Relaxed surfaces of As2S2Te (Cm)

Miller indices refer to the conventional cell with roughly a = 6.2 Å, b = 11.1 Å, c = 4.6 Å, beta = 119.4°. A slab's termination, or an adsorbate's site, needn't be the most stable one. Unless it was free, the lattice is the bulk crystal's, which may come from another functional.

A (010) slab (12 As, 12 S and 6 Te atoms), relaxed in r2SCAN+rVV10 with the first 12 atoms held:
30
Lattice="6.1469 0 0 1.6202 7.9789 0 0 0 31.5962" pbc="T T F"
Te 1.013 0.581 12.909
Te 4.896 4.571 12.909
As 6.148 1.951 14.915
As 3.885 5.941 14.915
S 4.199 0.8 15.026
S 1.936 4.789 15.026
S 1.126 0.8 16.57
S 5.009 4.789 16.57
As 3.075 1.951 16.681
As 6.958 5.941 16.681
Te 4.086 0.581 18.687
Te 1.823 4.571 18.687
Te 3.645 1.694 7.11
S 0.884 0.692 9.187
S 4.699 5.025 9.268
As 2.839 1.865 9.359
As 6.617 6.209 9.361
S 1.605 4.678 10.679
As 5.767 1.467 10.885
S 5.825 7.751 10.871
As 3.521 5.862 11.037
As 2.711 1.873 20.559
S 5.015 3.762 20.725
As 6.578 5.456 20.711
S 0.795 0.689 20.917
As 5.807 2.22 22.235
As 3.649 5.855 22.237
S 3.889 1.035 22.328
S 1.694 4.681 22.41
Te 4.455 5.683 24.487

A (130) slab (12 As, 12 S and 6 Te atoms), relaxed in r2SCAN+rVV10 with the first 13 atoms held:
30
Lattice="4.5868 0 0 -0.037 9.8848 0 0 0 32.738" pbc="T T F"
S 1.376 1.143 13.071
Te 4.544 7.454 13.106
S 2.893 4.215 13.381
As 1.336 2.915 14.484
As 2.853 6.116 14.615
Te 3.027 1.907 16.231
S 4.41 5.481 16.197
S 1.339 8.552 16.507
As 4.37 7.252 17.61
As 1.336 0.568 17.74
S 2.856 9.818 19.323
Te 1.474 6.244 19.357
S 4.41 3.005 19.632
S 1.855 5.525 6.972
As 0.291 4.552 8.269
As 1.112 6.851 8.654
Te 1.765 2.877 9.701
S 4.388 9.726 10.241
S 2.7 6.541 10.267
As 4.547 1.839 11.364
As 2.802 8.492 11.425
As 2.758 1.762 20.672
As 4.433 4.882 20.895
S 1.502 4.372 22.441
S 2.371 7.752 22.363
Te 4.259 0.996 22.729
As 1.045 6.337 23.556
As 2.436 9.34 23.939
S 3.907 8.27 25.382
Te 2.652 6.239 25.731
